Relaxed point defects in PtFe2 (I4/mmm)

Each is one defect in a periodic cell, named by the atoms that it adds and removes. Nearby atoms may have rearranged, and its site needn't be the most stable one. Unless it was free, the lattice is the bulk crystal's, which may come from another functional.

One Fe vacancy (Fe33Pt17, net moment 107.2 μB), relaxed in r2SCAN:
50
Lattice="0 0 -9.4337 -7.253 4.3518 4.7169 4.3518 7.253 -4.7169" pbc="T T T"
Fe 2.912 5.843 -12.403
Fe 1.443 4.338 -11.098
Fe 1.41 7.288 -11.087
Pt 2.923 5.848 -9.515
Pt 0 0 -9.379
Pt 0.018 2.881 -9.401
Pt -0.011 5.821 -9.444
Pt -0.04 8.722 -9.419
Fe -1.435 4.358 -7.762
Fe 1.494 4.401 -7.809
Fe -1.466 7.246 -7.762
Fe 1.48 7.269 -7.809
Fe -1.41 1.44 -7.686
Fe -1.491 10.165 -7.686
Fe -2.915 2.909 -6.382
Fe 0.035 2.942 -6.37
Fe -2.931 5.769 -6.386
Fe 0.03 5.836 -6.386
Fe 2.912 5.831 -6.373
Fe -2.936 8.663 -6.37
Fe 0.014 8.696 -6.382
Pt -1.405 1.429 -4.798
Pt -1.496 10.176 -4.798
Pt -4.372 4.333 -4.684
Pt -1.432 4.362 -4.727
Pt 1.469 4.392 -4.702
Pt -4.37 7.213 -4.702
Pt -1.469 7.242 -4.727
Pt 1.47 7.271 -4.684
Fe 0 0 -3.113
Fe -2.852 2.858 -3.092
Fe 0.016 2.872 -3.093
Fe -2.917 8.733 -3.093
Fe -0.049 8.747 -3.092
Fe -5.813 5.762 -2.969
Fe -2.895 5.787 -3.045
Fe -0.006 5.818 -3.045
Fe -1.422 1.439 -1.656
Fe -4.311 4.317 -1.653
Fe -1.417 4.322 -1.669
Fe -4.344 7.267 -1.665
Fe -1.484 7.283 -1.669
Fe -1.479 10.165 -1.656
Pt -5.824 5.757 -0.081
Pt -2.861 2.883 0.015
Pt -2.891 5.784 -0.01
Pt -2.92 8.723 0.033
Fe -4.381 4.336 1.624
Fe -4.395 7.203 1.625
Fe -5.814 5.774 3.061
